Relaxed structures from a DFT study of an N vacancy near the interface of h-BN on monolayer MoS2

They can include metastable forms and reference structures, such as a clean host or a free molecule. Learned potentials proposed many of the starting structures, and made any amorphous part.

A reaction's end (B126HMo26N125S52, charge +2), relaxed in r2SCAN+rVV10:
330
Lattice="11.4384 0 0 0 19.8119 0 0 0 16.3476" pbc="T T T"
S 10.704 0.463 1.543
S 7.62 1.225 1.533
S 4.538 1.986 1.538
S 1.468 2.747 1.537
S 9.825 3.509 1.526
S 6.742 4.271 1.523
S 3.664 5.035 1.523
S 0.587 5.797 1.52
S 8.947 6.559 1.516
S 5.865 7.323 1.515
S 2.785 8.087 1.514
S 11.148 8.849 1.514
S 8.069 9.613 1.513
S 4.986 10.375 1.514
S 1.906 11.137 1.516
S 10.268 11.901 1.518
S 7.187 12.662 1.519
S 4.105 13.422 1.522
S 1.025 14.187 1.53
S 9.384 14.95 1.532
S 6.303 15.707 1.53
S 3.221 16.47 1.541
S 8.502 17.991 1.539
S 5.418 18.753 1.541
S 0.143 17.233 1.551
S 2.341 19.515 1.555
Mo 5.862 0.721 3.093
Mo 2.784 1.484 3.104
Mo 11.142 2.247 3.09
Mo 8.062 3.007 3.083
Mo 4.984 3.77 3.084
Mo 1.905 4.533 3.082
Mo 10.265 5.293 3.076
Mo 7.185 6.054 3.073
Mo 4.105 6.819 3.073
Mo 1.027 7.58 3.071
Mo 9.387 8.341 3.07
Mo 6.307 9.103 3.069
Mo 3.226 9.865 3.07
Mo 0.148 10.626 3.071
Mo 8.508 11.388 3.072
Mo 5.426 12.149 3.073
Mo 2.346 12.909 3.078
Mo 10.704 13.672 3.082
Mo 7.624 14.434 3.082
Mo 4.545 15.193 3.086
Mo 1.464 15.956 3.099
Mo 9.82 16.721 3.1
Mo 6.741 17.482 3.092
Mo 3.663 18.244 3.105
Mo 0.581 19.009 3.111
Mo 8.938 19.771 3.093
S 7.621 1.235 4.643
S 4.549 1.999 4.647
S 1.462 2.766 4.644
S 9.821 3.523 4.637
S 6.745 4.282 4.635
S 3.664 5.047 4.634
S 0.585 5.808 4.63
S 8.946 6.565 4.628
S 5.865 7.327 4.627
S 2.784 8.09 4.626
S 11.147 8.849 4.626
S 8.068 9.61 4.626
S 4.986 10.371 4.626
S 1.906 11.129 4.628
S 10.266 11.889 4.631
S 7.186 12.652 4.63
S 4.107 13.409 4.633
S 1.025 14.166 4.641
S 9.379 14.932 4.642
S 6.305 15.697 4.639
S 3.231 16.454 4.648
S 8.495 17.993 4.647
S 5.429 18.754 4.649
S 10.692 0.478 4.65
S 0.141 17.224 4.665
S 2.343 19.517 4.673
N 8.566 0.353 7.929
N 6.109 0.831 7.932
B 8.838 1.778 7.937
N 10.212 2.22 7.948
B 6.388 2.255 7.939
B 3.937 2.734 7.942
N 7.753 2.715 7.943
B 1.485 3.207 7.928
N 5.297 3.191 7.95
N 2.845 3.663 7.936
B 10.477 3.659 7.948
N 0.397 4.133 7.932
B 0.67 5.56 7.944
N 2.032 6.028 7.949
B 1.486 9.807 7.945
N 0.395 10.757 7.936
B 3.117 11.697 7.947
B 0.667 12.166 7.936
N 2.023 12.658 7.934
N 11.017 13.122 7.948
B 4.751 13.572 7.941
B 2.299 14.061 7.95
N 6.11 14.052 7.937
N 3.653 14.53 7.943
B 6.379 15.455 7.93
B 3.935 15.922 7.949
N 7.747 15.936 7.939
N 5.285 16.407 7.936
B 8.01 17.336 7.94
B 5.577 17.809 7.934
N 6.933 18.285 7.928
B 7.197 19.701 7.926
B 4.756 0.369 7.959
B 2.301 0.882 8.007
N 3.652 1.296 7.967
B 11.294 1.287 7.962
N 1.209 1.764 7.956
B 8.024 4.14 7.978
B 5.573 4.616 7.986
N 9.389 4.6 7.977
B 3.122 5.091 7.956
N 6.936 5.08 8.012
N 4.483 5.555 7.995
B 9.658 6.026 7.996
B 7.207 6.501 8.044
N 11.019 6.499 7.97
B 4.756 6.976 8.022
N 8.57 6.969 8.041
B 2.305 7.449 7.964
N 3.666 7.919 8
B 11.29 7.919 7.97
N 1.214 8.392 7.951
B 8.84 8.387 8.034
N 10.201 8.863 7.994
B 3.938 9.336 7.996
N 5.299 9.807 8.028
N 2.846 10.285 7.955
B 10.472 10.277 7.97
B 8.021 10.746 8.012
B 5.571 11.218 7.995
N 9.383 11.227 7.981
N 6.933 11.696 7.995
N 4.478 12.168 7.959
B 9.652 12.634 7.96
B 7.204 13.105 7.958
N 8.571 13.591 7.956
B 11.282 14.516 7.974
N 1.189 15.047 7.979
B 8.831 14.996 7.957
N 10.223 15.495 7.989
B 1.486 16.413 8.003
N 2.815 16.894 7.992
B 10.434 16.876 7.998
N 9.397 17.817 7.97
B 3.166 18.262 8.032
B 0.587 18.644 8.047
N 4.477 18.758 7.97
B 9.631 19.23 7.952
N 11.034 19.627 7.977
N 6.118 7.444 8.061
B 6.389 8.86 8.054
N 7.751 9.334 8.052
N 1.998 19.19 8.281
H 2.002 19.214 9.326
B 8.563 0.375 11.249
N 8.837 1.786 11.246
N 5.567 11.22 11.25
N 3.116 11.691 11.246
N 0.665 12.162 11.243
B 2.027 12.63 11.247
N 9.653 12.635 11.243
N 7.202 13.107 11.244
B 11.014 13.101 11.245
N 4.751 13.579 11.241
B 8.563 13.575 11.246
N 2.3 14.05 11.235
B 6.113 14.047 11.248
B 3.663 14.517 11.247
N 11.288 14.522 11.227
B 1.211 14.987 11.242
N 8.837 14.994 11.23
N 6.386 15.466 11.239
B 10.197 15.461 11.235
N 3.935 15.938 11.245
B 7.747 15.936 11.241
N 1.484 16.409 11.236
N 10.472 16.881 11.218
N 8.021 17.353 11.231
B 9.38 17.825 11.24
N 9.655 19.24 11.234
N 7.204 19.712 11.245
N 4.753 0.371 11.275
N 2.301 0.841 11.3
B 6.117 0.847 11.265
B 3.668 1.32 11.295
N 11.288 1.314 11.261
B 1.208 1.793 11.288
N 6.386 2.258 11.256
B 10.196 2.263 11.259
N 3.934 2.728 11.268
B 7.747 2.733 11.257
N 1.483 3.2 11.262
B 5.297 3.204 11.265
B 2.845 3.676 11.269
N 10.47 3.672 11.252
B 0.392 4.148 11.26
N 8.019 4.144 11.253
N 5.567 4.615 11.256
B 9.379 4.619 11.256
N 3.116 5.086 11.255
B 6.929 5.09 11.258
N 0.665 5.558 11.252
B 4.478 5.561 11.259
B 2.026 6.032 11.257
N 9.652 6.03 11.253
N 7.201 6.502 11.255
B 11.013 6.503 11.255
N 4.749 6.973 11.254
B 8.562 6.975 11.257
N 2.298 7.445 11.252
B 6.111 7.446 11.257
B 3.66 7.917 11.256
N 11.286 7.917 11.252
B 1.209 8.388 11.255
N 8.835 8.389 11.254
N 6.384 8.861 11.254
B 10.196 8.859 11.256
N 3.932 9.332 11.252
B 7.745 9.331 11.257
N 1.481 9.804 11.251
B 5.294 9.803 11.255
B 2.843 10.273 11.254
N 10.469 10.276 11.251
B 0.392 10.744 11.253
N 8.018 10.748 11.252
B 9.379 11.216 11.253
B 6.929 11.689 11.253
B 4.478 12.16 11.25
B 5.299 16.407 11.255
B 2.848 16.874 11.274
B 0.393 17.347 11.261
N 5.569 17.825 11.253
N 3.117 18.297 11.288
B 6.932 18.297 11.251
N 0.669 18.768 11.27
B 4.487 18.77 11.287
B 11.011 19.717 11.272
B 2.031 19.241 11.362
N 6.109 7.443 14.444
N 0.389 17.349 14.443
B 2.294 0.84 14.514
N 3.655 1.31 14.543
B 11.282 1.311 14.522
N 1.205 1.782 14.523
N 10.193 2.253 14.549
B 8.015 4.144 14.541
B 5.564 4.615 14.53
N 9.376 4.614 14.536
B 3.114 5.086 14.547
N 6.926 5.086 14.505
N 4.475 5.557 14.514
B 9.648 6.03 14.514
B 7.198 6.501 14.468
N 11.01 6.501 14.535
B 4.748 6.972 14.484
N 8.559 6.972 14.467
B 2.297 7.444 14.539
N 3.659 7.915 14.502
B 11.282 7.916 14.536
B 8.831 8.387 14.473
B 6.381 8.858 14.452
N 10.193 8.859 14.511
B 3.931 9.329 14.508
N 7.742 9.33 14.453
N 5.292 9.801 14.475
N 2.841 10.273 14.549
B 10.465 10.273 14.538
B 8.014 10.743 14.495
B 5.564 11.215 14.508
N 9.375 11.216 14.527
N 6.925 11.688 14.509
N 4.475 12.16 14.539
B 9.648 12.631 14.545
B 7.197 13.101 14.54
N 11.011 13.105 14.55
B 4.746 13.574 14.545
N 8.559 13.575 14.544
B 2.295 14.047 14.532
N 6.108 14.047 14.55
N 3.657 14.52 14.528
B 11.283 14.518 14.518
N 1.206 14.992 14.494
B 8.832 14.989 14.536
N 10.194 15.463 14.502
B 3.929 15.933 14.514
N 7.743 15.934 14.543
B 1.478 16.405 14.469
N 5.29 16.406 14.533
N 2.839 16.878 14.468
B 10.466 16.876 14.483
B 8.015 17.348 14.539
B 5.563 17.82 14.543
N 9.377 17.82 14.501
B 3.112 18.292 14.487
B 0.66 18.764 14.463
N 4.472 18.764 14.522
N 2.022 19.236 14.461
B 9.648 19.235 14.516
N 11.01 19.707 14.482
B 4.745 0.368 14.555
N 8.56 0.366 14.556
N 6.107 0.839 14.583
B 8.831 1.783 14.565
B 6.38 2.256 14.58
B 3.929 2.727 14.563
N 7.743 2.727 14.574
B 1.478 3.199 14.555
N 5.291 3.199 14.567
N 2.84 3.669 14.559
B 10.465 3.671 14.555
N 0.389 4.141 14.561
B 0.661 5.558 14.556
N 2.024 6.028 14.551
N 1.206 8.387 14.552
B 1.479 9.801 14.561
N 0.389 10.745 14.57
B 3.113 11.687 14.554
B 0.661 12.16 14.566
N 2.024 12.633 14.562
B 6.38 15.461 14.55
N 6.925 18.292 14.557
B 7.197 19.707 14.571

A reaction's end (B126HMo26N125S52, charge +2), relaxed in r2SCAN+rVV10:
330
Lattice="11.4384 0 0 0 19.8119 0 0 0 16.3476" pbc="T T T"
S 10.847 0.635 1.539
S 7.766 1.396 1.53
S 4.685 2.159 1.527
S 1.607 2.923 1.528
S 9.968 3.683 1.525
S 6.888 4.444 1.521
S 3.806 5.21 1.52
S 0.728 5.973 1.52
S 9.091 6.734 1.518
S 6.009 7.498 1.517
S 2.927 8.261 1.517
S 11.289 9.023 1.518
S 8.211 9.786 1.518
S 5.129 10.548 1.519
S 2.048 11.309 1.521
S 10.408 12.072 1.524
S 7.328 12.834 1.525
S 4.247 13.593 1.527
S 1.167 14.357 1.536
S 9.525 15.121 1.537
S 6.444 15.879 1.532
S 3.363 16.639 1.539
S 8.646 18.163 1.54
S 5.564 18.924 1.534
S 2.484 19.686 1.539
S 0.285 17.402 1.55
Mo 9.083 0.132 3.092
Mo 6.005 0.893 3.086
Mo 2.928 1.657 3.087
Mo 11.286 2.419 3.086
Mo 8.206 3.179 3.081
Mo 5.127 3.941 3.078
Mo 2.048 4.705 3.078
Mo 10.408 5.466 3.076
Mo 7.329 6.227 3.075
Mo 4.248 6.991 3.074
Mo 1.169 7.753 3.074
Mo 9.53 8.514 3.074
Mo 6.45 9.276 3.074
Mo 3.368 10.037 3.075
Mo 0.289 10.798 3.077
Mo 8.649 11.56 3.078
Mo 5.568 12.321 3.079
Mo 2.488 13.081 3.084
Mo 10.845 13.843 3.088
Mo 7.764 14.607 3.087
Mo 4.686 15.367 3.089
Mo 1.607 16.13 3.102
Mo 9.963 16.893 3.103
Mo 6.883 17.656 3.091
Mo 3.807 18.418 3.094
Mo 0.727 19.181 3.103
S 10.842 0.649 4.648
S 7.763 1.407 4.641
S 4.688 2.169 4.638
S 1.608 2.934 4.638
S 9.966 3.693 4.635
S 6.887 4.452 4.633
S 3.807 5.215 4.632
S 0.728 5.977 4.631
S 9.089 6.737 4.63
S 6.009 7.498 4.629
S 2.927 8.26 4.63
S 11.288 9.02 4.631
S 8.21 9.781 4.631
S 5.129 10.542 4.631
S 2.048 11.299 4.633
S 10.407 12.059 4.636
S 7.326 12.824 4.635
S 4.249 13.583 4.638
S 1.168 14.341 4.646
S 9.52 15.106 4.647
S 6.444 15.874 4.642
S 3.373 16.636 4.649
S 8.637 18.168 4.65
S 5.567 18.93 4.644
S 2.493 19.696 4.649
S 0.286 17.401 4.669
B 4.678 0.353 7.95
N 6.034 0.816 7.934
B 1.41 3.203 7.948
N 0.316 4.127 7.944
B 1.407 9.773 7.942
B 10.39 10.245 7.947
N 0.315 10.72 7.927
B 0.588 12.12 7.947
B 7.114 13.068 7.948
B 4.673 13.539 7.949
N 6.03 14.023 7.939
B 6.297 15.427 7.948
B 7.115 19.687 7.947
N 8.482 0.343 7.963
B 2.243 0.87 7.98
N 3.591 1.296 7.955
B 11.206 1.347 7.978
N 1.133 1.77 7.965
B 8.75 1.774 7.959
B 6.307 2.241 7.957
N 10.114 2.243 7.958
B 3.864 2.725 7.961
N 7.669 2.707 7.966
N 5.222 3.18 7.978
N 2.771 3.654 7.962
B 10.391 3.671 7.956
B 7.941 4.13 7.999
B 5.494 4.601 8.022
N 9.302 4.598 7.986
B 3.045 5.075 7.989
N 6.854 5.066 8.042
B 0.591 5.547 7.957
N 4.404 5.537 8.034
N 1.953 6.01 7.974
B 9.575 6.017 7.997
N 10.937 6.482 7.967
N 8.486 6.953 8.038
B 2.226 7.424 7.982
N 3.586 7.893 8.022
B 11.21 7.896 7.96
N 1.134 8.364 7.951
B 8.757 8.366 8.014
B 6.307 8.834 8.047
N 10.118 8.837 7.968
B 3.858 9.303 8.002
N 7.667 9.308 8.026
N 5.217 9.778 8.021
N 2.768 10.248 7.958
B 7.936 10.715 7.981
B 5.488 11.185 7.979
N 9.299 11.191 7.953
B 3.043 11.653 7.952
N 6.848 11.663 7.968
N 4.398 12.136 7.955
N 1.947 12.604 7.954
B 9.565 12.592 7.956
N 10.933 13.072 7.968
N 8.481 13.546 7.957
B 2.235 13.991 7.987
N 3.576 14.496 7.974
B 11.198 14.453 8.022
B 8.729 14.943 7.984
N 1.115 14.956 8.042
N 10.125 15.423 8.039
B 3.865 15.892 7.989
N 7.667 15.908 7.969
N 5.209 16.382 7.961
N 2.744 16.866 8.042
B 7.92 17.314 7.98
B 5.492 17.791 7.957
N 9.322 17.799 8.03
B 3.067 18.271 8.022
N 6.854 18.265 7.952
N 4.4 18.739 7.969
N 1.971 19.214 8.037
B 9.543 19.226 8.014
N 10.912 19.694 8.034
B 7.126 6.484 8.059
B 4.676 6.953 8.05
N 6.036 7.422 8.076
B 1.498 16.27 8.074
B 10.264 16.787 8.067
H 0.281 17.194 8.106
B 0.639 19.021 8.069
N 4.676 0.344 11.245
B 8.486 0.348 11.249
N 2.224 0.815 11.229
N 11.211 1.287 11.229
B 1.135 1.763 11.246
N 8.76 1.759 11.248
N 0.589 12.136 11.246
N 9.577 12.608 11.246
B 10.938 13.074 11.247
N 4.675 13.552 11.247
N 2.224 14.023 11.231
B 3.587 14.492 11.245
N 11.211 14.495 11.217
B 1.135 14.961 11.226
N 8.761 14.967 11.231
N 6.31 15.439 11.243
B 10.121 15.434 11.226
N 3.859 15.911 11.229
B 7.67 15.909 11.246
N 1.408 16.382 11.182
B 5.222 16.382 11.249
B 2.773 16.854 11.225
N 10.395 16.854 11.182
B 0.318 17.325 11.202
N 7.944 17.326 11.23
N 5.493 17.798 11.241
B 9.303 17.799 11.226
N 3.042 18.269 11.214
N 0.591 18.741 11.173
B 4.406 18.743 11.246
B 1.956 19.216 11.223
N 9.578 19.213 11.216
N 7.127 19.684 11.245
B 10.937 19.689 11.224
B 6.037 0.819 11.259
B 3.588 1.291 11.253
N 6.309 2.231 11.257
B 10.12 2.235 11.253
N 3.858 2.702 11.254
B 7.67 2.706 11.262
N 1.406 3.173 11.25
B 5.22 3.177 11.264
B 2.768 3.648 11.26
N 10.393 3.645 11.254
B 0.316 4.12 11.26
N 7.942 4.117 11.26
N 5.491 4.588 11.261
B 9.303 4.591 11.263
N 3.04 5.06 11.259
B 6.852 5.062 11.265
N 0.589 5.531 11.258
B 4.401 5.533 11.264
B 1.95 6.005 11.263
N 9.576 6.003 11.26
N 7.125 6.475 11.261
B 10.937 6.476 11.263
N 4.673 6.947 11.261
B 8.486 6.947 11.264
N 2.222 7.418 11.26
B 6.035 7.419 11.265
B 3.584 7.89 11.264
N 11.21 7.89 11.259
B 1.133 8.361 11.262
N 8.759 8.362 11.26
N 6.308 8.834 11.26
B 10.12 8.832 11.262
N 3.857 9.306 11.259
B 7.669 9.304 11.263
N 1.406 9.777 11.257
B 5.218 9.776 11.263
B 2.768 10.246 11.261
N 10.393 10.249 11.256
B 0.316 10.717 11.258
N 7.942 10.721 11.257
N 5.491 11.193 11.257
B 9.303 11.189 11.258
N 3.04 11.664 11.253
B 6.853 11.662 11.26
B 4.402 12.133 11.258
B 1.952 12.603 11.251
N 7.126 13.08 11.251
B 8.487 13.547 11.251
B 6.037 14.021 11.254
B 6.854 18.271 11.25
N 6.037 7.418 14.443
B 1.407 16.38 14.441
B 10.394 16.851 14.449
N 0.317 17.323 14.414
N 8.489 0.341 14.543
B 2.223 0.814 14.519
N 3.585 1.285 14.548
B 11.211 1.285 14.52
N 1.134 1.756 14.528
N 10.122 2.228 14.543
B 3.859 2.702 14.549
N 5.221 3.173 14.54
N 2.77 3.644 14.545
B 7.943 4.118 14.521
B 5.493 4.589 14.499
N 9.305 4.588 14.528
B 3.043 5.06 14.525
N 6.855 5.06 14.479
N 4.404 5.531 14.483
N 1.953 6.003 14.538
B 9.577 6.004 14.52
B 7.126 6.475 14.462
N 10.939 6.475 14.546
B 4.676 6.946 14.47
N 8.488 6.947 14.48
B 2.226 7.418 14.534
N 3.587 7.889 14.495
B 8.76 8.361 14.504
B 6.309 8.832 14.471
N 10.121 8.833 14.547
B 3.859 9.303 14.514
N 7.67 9.304 14.489
N 5.22 9.775 14.494
B 7.943 10.718 14.53
B 5.492 11.189 14.53
N 6.854 11.662 14.538
N 4.403 12.134 14.547
N 1.952 12.608 14.544
B 9.578 12.606 14.545
N 10.94 13.079 14.528
B 4.675 13.549 14.546
N 8.489 13.55 14.538
B 2.224 14.021 14.508
N 3.585 14.494 14.515
B 11.212 14.493 14.483
N 1.135 14.966 14.457
B 8.761 14.964 14.512
B 6.309 15.436 14.544
N 10.123 15.437 14.462
B 3.857 15.908 14.505
N 7.672 15.908 14.524
N 5.219 16.38 14.532
N 2.768 16.852 14.457
B 7.944 17.323 14.521
B 5.491 17.795 14.544
N 9.305 17.794 14.474
B 3.04 18.267 14.487
B 0.589 18.738 14.451
N 4.401 18.738 14.533
N 1.951 19.21 14.468
B 9.577 19.21 14.499
N 10.939 19.681 14.473
B 4.674 0.342 14.558
N 6.037 0.813 14.577
B 8.76 1.758 14.551
B 6.309 2.23 14.56
N 7.671 2.701 14.551
B 1.407 3.173 14.551
B 10.394 3.645 14.55
N 0.318 4.116 14.559
B 0.591 5.532 14.554
B 11.211 7.89 14.556
N 1.136 8.361 14.564
B 1.408 9.775 14.57
N 2.77 10.247 14.553
B 10.394 10.247 14.564
N 0.318 10.72 14.581
N 9.305 11.192 14.554
B 3.042 11.662 14.553
B 0.59 12.135 14.555
B 7.126 13.077 14.551
N 6.037 14.022 14.553
N 6.854 18.266 14.551
B 7.126 19.682 14.563

A reaction's end (B126HMo26N125S52, charge +2), relaxed in r2SCAN+rVV10:
330
Lattice="11.4384 0 0 0 19.8119 0 0 0 16.3476" pbc="T T T"
S 2.542 0.026 1.53
S 10.908 0.786 1.529
S 7.826 1.548 1.52
S 4.744 2.312 1.518
S 1.665 3.076 1.52
S 10.028 3.836 1.519
S 6.947 4.598 1.516
S 3.864 5.364 1.517
S 0.787 6.127 1.518
S 9.15 6.888 1.518
S 6.067 7.651 1.518
S 2.985 8.415 1.522
S 11.347 9.176 1.524
S 8.268 9.937 1.524
S 5.184 10.697 1.526
S 2.105 11.462 1.536
S 10.466 12.223 1.536
S 7.383 12.98 1.53
S 4.298 13.74 1.537
S 9.585 15.266 1.541
S 6.5 16.026 1.53
S 3.419 16.788 1.539
S 0.346 17.55 1.547
S 8.705 18.312 1.532
S 5.623 19.075 1.524
S 1.224 14.505 1.553
Mo 9.143 0.283 3.082
Mo 6.065 1.044 3.076
Mo 2.986 1.808 3.078
Mo 11.345 2.57 3.078
Mo 8.266 3.329 3.074
Mo 5.186 4.092 3.072
Mo 2.106 4.856 3.074
Mo 10.467 5.617 3.074
Mo 7.388 6.378 3.073
Mo 4.306 7.141 3.075
Mo 1.227 7.903 3.078
Mo 9.588 8.664 3.078
Mo 6.507 9.425 3.078
Mo 3.426 10.186 3.084
Mo 0.346 10.947 3.088
Mo 8.704 11.709 3.085
Mo 5.624 12.47 3.086
Mo 2.544 13.232 3.103
Mo 10.901 13.995 3.103
Mo 7.819 14.757 3.088
Mo 4.744 15.519 3.09
Mo 1.665 16.283 3.108
Mo 10.02 17.046 3.098
Mo 6.942 17.808 3.083
Mo 3.866 18.571 3.085
Mo 0.786 19.334 3.095
S 2.552 0.038 4.639
S 10.901 0.8 4.638
S 7.823 1.556 4.632
S 4.747 2.317 4.63
S 1.667 3.081 4.631
S 10.025 3.84 4.63
S 6.946 4.599 4.628
S 3.865 5.362 4.629
S 0.786 6.123 4.631
S 9.148 6.884 4.63
S 6.068 7.646 4.631
S 2.986 8.405 4.635
S 11.345 9.165 4.637
S 8.267 9.928 4.635
S 5.188 10.69 4.638
S 2.106 11.445 4.646
S 10.46 12.208 4.646
S 7.382 12.976 4.639
S 4.312 13.738 4.645
S 9.571 15.265 4.648
S 6.502 16.031 4.64
S 3.436 16.797 4.646
S 8.695 18.324 4.641
S 5.627 19.084 4.635
S 1.224 14.503 4.671
S 0.342 17.559 4.662
B 4.688 0.274 7.931
N 8.506 0.254 7.949
N 6.05 0.733 7.934
B 2.235 0.755 7.946
N 3.594 1.205 7.942
N 1.145 1.676 7.946
N 1.145 8.292 7.946
B 1.417 9.701 7.941
N 2.776 10.182 7.949
B 10.398 10.172 7.942
N 0.325 10.655 7.936
N 9.309 11.122 7.938
B 3.053 11.586 7.942
N 6.859 11.596 7.942
N 4.406 12.069 7.935
B 9.567 12.525 7.938
B 7.127 13.004 7.925
B 4.684 13.472 7.924
N 8.495 13.487 7.937
N 6.037 13.955 7.919
B 6.298 15.364 7.927
N 7.673 15.837 7.942
N 5.196 16.309 7.937
B 7.956 17.241 7.948
B 5.502 17.72 7.926
B 3.06 18.213 7.948
N 6.872 18.182 7.928
N 4.407 18.661 7.925
B 7.136 19.605 7.934
B 11.231 1.211 7.958
B 8.773 1.683 7.963
N 10.139 2.138 7.959
B 6.323 2.156 7.973
B 3.872 2.631 7.969
N 7.687 2.62 7.986
B 1.421 3.106 7.95
N 5.233 3.094 7.999
N 2.782 3.568 7.971
B 10.408 3.569 7.966
N 0.33 4.039 7.952
B 7.956 4.042 8.017
B 5.506 4.515 8.038
N 9.319 4.508 8
B 3.055 4.988 7.997
B 0.602 5.46 7.962
N 4.416 5.456 8.042
N 1.964 5.929 7.977
B 9.588 5.928 8.001
N 10.95 6.402 7.968
B 4.687 6.872 8.044
N 8.499 6.872 8.033
B 2.236 7.345 7.977
N 3.597 7.818 8.009
B 11.221 7.816 7.956
B 8.768 8.286 8
B 6.317 8.757 8.024
N 10.13 8.763 7.959
B 3.869 9.23 7.985
N 7.678 9.233 8.002
N 5.228 9.706 7.995
B 7.945 10.642 7.958
B 5.499 11.115 7.953
B 0.594 12.053 7.96
N 1.952 12.552 7.966
N 10.94 13.011 7.969
B 2.264 13.927 8.007
N 3.579 14.432 7.956
B 11.162 14.39 8.03
B 8.746 14.893 7.95
N 10.148 15.379 7.994
B 3.839 15.841 7.957
B 1.349 16.433 8.043
N 2.699 16.799 7.973
B 10.398 16.767 8.003
N 9.361 17.709 7.979
B 0.62 18.699 7.993
N 1.953 19.12 7.966
B 9.583 19.139 7.972
N 10.96 19.564 7.985
N 6.867 4.982 8.057
B 7.137 6.4 8.058
N 6.047 7.344 8.064
N 1.113 14.941 8.278
H 1.127 14.927 9.323
N 4.688 0.27 11.236
B 8.499 0.275 11.242
N 2.237 0.741 11.232
B 6.05 0.746 11.246
B 3.599 1.217 11.245
N 11.224 1.213 11.233
B 1.147 1.689 11.244
N 8.773 1.685 11.243
N 6.321 2.157 11.248
B 10.133 2.16 11.248
N 3.87 2.628 11.247
N 1.419 3.1 11.246
N 7.14 13.008 11.245
N 8.774 14.894 11.242
N 6.324 15.366 11.237
B 7.684 15.839 11.243
B 5.237 16.311 11.248
N 10.408 16.781 11.233
N 7.957 17.253 11.228
N 5.506 17.725 11.232
B 9.315 17.729 11.239
N 3.055 18.195 11.23
B 6.868 18.2 11.239
N 0.604 18.667 11.217
B 4.419 18.671 11.241
B 1.967 19.143 11.238
N 9.59 19.139 11.224
N 7.139 19.611 11.236
B 10.95 19.616 11.235
B 7.682 2.632 11.254
B 5.232 3.103 11.255
B 2.78 3.574 11.254
N 10.406 3.571 11.251
B 0.329 4.045 11.255
N 7.955 4.043 11.255
N 5.503 4.515 11.255
B 9.316 4.516 11.258
N 3.052 4.986 11.255
B 6.865 4.988 11.259
N 0.601 5.458 11.256
B 4.414 5.459 11.259
B 1.963 5.93 11.259
N 9.589 5.93 11.257
N 7.137 6.402 11.257
B 10.95 6.401 11.261
N 4.686 6.874 11.257
B 8.499 6.873 11.26
N 2.235 7.345 11.258
B 6.048 7.345 11.26
B 3.597 7.815 11.261
N 11.223 7.817 11.259
B 1.146 8.286 11.263
N 8.772 8.289 11.257
N 6.321 8.761 11.256
B 10.133 8.757 11.262
N 3.87 9.233 11.259
B 7.682 9.23 11.259
N 1.419 9.704 11.263
B 5.232 9.702 11.26
B 2.781 10.172 11.268
N 10.406 10.176 11.26
B 0.329 10.641 11.272
N 7.955 10.649 11.252
N 5.504 11.121 11.254
B 9.316 11.115 11.262
N 3.054 11.592 11.268
B 6.866 11.589 11.256
N 0.603 12.063 11.278
B 4.417 12.06 11.267
B 1.965 12.526 11.295
N 9.591 12.535 11.258
B 10.95 12.998 11.288
N 4.689 13.48 11.257
B 8.5 13.476 11.257
B 6.052 13.949 11.252
N 2.237 13.951 11.298
B 3.606 14.421 11.283
N 11.227 14.423 11.286
B 10.13 15.367 11.271
N 3.872 15.838 11.253
N 1.421 16.307 11.267
B 2.789 16.784 11.267
B 0.328 17.258 11.258
B 1.149 14.891 11.359
N 6.047 7.35 14.448
N 0.328 17.256 14.441
N 8.499 0.274 14.548
B 2.234 0.747 14.533
N 3.596 1.218 14.546
B 11.222 1.219 14.535
N 1.145 1.689 14.541
B 8.771 1.691 14.543
B 6.32 2.164 14.534
N 10.132 2.162 14.544
B 3.87 2.635 14.531
N 7.682 2.634 14.524
B 1.418 3.106 14.548
N 5.231 3.106 14.507
N 2.78 3.577 14.53
B 10.404 3.578 14.541
B 7.954 4.05 14.495
B 5.504 4.521 14.472
N 9.315 4.521 14.51
B 3.053 4.993 14.511
N 6.865 4.993 14.453
B 0.601 5.464 14.549
N 4.414 5.463 14.466
N 1.964 5.935 14.535
B 9.587 5.936 14.513
B 7.137 6.407 14.455
N 10.949 6.407 14.546
B 4.687 6.878 14.47
N 8.498 6.879 14.48
B 2.236 7.35 14.542
N 3.597 7.821 14.508
B 8.77 8.293 14.517
B 6.319 8.764 14.491
B 3.869 9.235 14.534
N 7.681 9.237 14.51
N 5.23 9.708 14.518
B 7.953 10.65 14.547
N 1.962 12.54 14.542
B 9.588 12.538 14.546
N 10.95 13.012 14.521
N 8.499 13.483 14.537
B 2.235 13.954 14.51
N 3.595 14.427 14.518
B 11.221 14.425 14.485
N 1.145 14.898 14.458
B 8.771 14.897 14.516
B 6.319 15.369 14.55
N 10.133 15.369 14.468
B 3.868 15.841 14.516
N 7.682 15.841 14.53
B 1.417 16.314 14.46
N 5.229 16.313 14.541
N 2.778 16.785 14.476
B 10.404 16.784 14.468
B 7.954 17.256 14.532
N 9.316 17.727 14.495
B 3.05 18.2 14.508
B 0.6 18.672 14.481
N 4.412 18.671 14.545
N 1.961 19.142 14.496
B 9.588 19.143 14.518
N 10.949 19.614 14.502
B 4.685 0.276 14.557
N 6.047 0.747 14.565
N 0.328 4.049 14.552
B 11.222 7.822 14.565
N 1.146 8.293 14.577
N 10.132 8.765 14.561
B 1.418 9.708 14.582
N 2.78 10.18 14.569
B 10.404 10.18 14.574
N 0.328 10.653 14.585
B 5.503 11.122 14.55
N 9.315 11.124 14.562
B 3.052 11.595 14.563
N 6.864 11.595 14.555
B 0.601 12.067 14.554
N 4.413 12.068 14.559
B 7.137 13.01 14.558
B 4.685 13.482 14.553
N 6.047 13.954 14.557
B 5.502 17.728 14.554
N 6.864 18.199 14.56
B 7.137 19.616 14.563
